Relaxed structures: Fm-3m PtIn2(110) on Fm-3m TaN(100)

2 cells of PtIn2(110) on 6 of TaN(100), with [001] along [011]; the film is strained by +3.1% and −2.8% in the plane and +0.2% along its normal. The learned potential PET-MAD placed the film on the substrate, for up to three pairs of terminations. DFT then relaxed up to 6 Å on each side of the interface, with the rest of the substrate held and the rest of the film rigid, and the same atoms of each slab alone.

The strained slab of Fm-3m PtIn2(110) alone (24 In and 12 Pt atoms), relaxed in r2SCAN+rVV10:
36
Lattice="6.2063 0 0 0 9.3095 0 0 0 25.6" pbc="T T F"
In 1.405 1.537 7.074
In 4.446 1.537 7.073
In 1.405 6.192 7.074
In 4.446 6.192 7.073
Pt 2.926 3.864 7.242
Pt 2.926 8.519 7.242
Pt 6.029 1.538 9.345
Pt 6.029 6.192 9.345
In 1.361 3.865 9.43
In 4.49 3.865 9.431
In 1.361 8.52 9.43
In 4.49 8.52 9.431
In 1.381 1.538 11.668
In 4.47 1.538 11.668
Pt 2.925 3.866 11.667
In 1.381 6.193 11.668
In 4.47 6.193 11.668
Pt 2.925 8.521 11.667
Pt 6.029 1.539 13.921
In 1.355 3.866 13.922
In 4.496 3.866 13.921
Pt 6.029 6.193 13.921
In 1.355 8.521 13.922
In 4.496 8.521 13.921
In 1.405 1.536 16.159
In 4.45 1.536 16.162
Pt 2.928 3.862 16.186
In 1.405 6.191 16.159
In 4.45 6.191 16.162
Pt 2.928 8.517 16.186
Pt 6.031 1.535 18.335
Pt 6.031 6.189 18.335
In 1.321 3.863 18.441
In 4.532 3.862 18.446
In 1.321 8.518 18.441
In 4.532 8.517 18.446
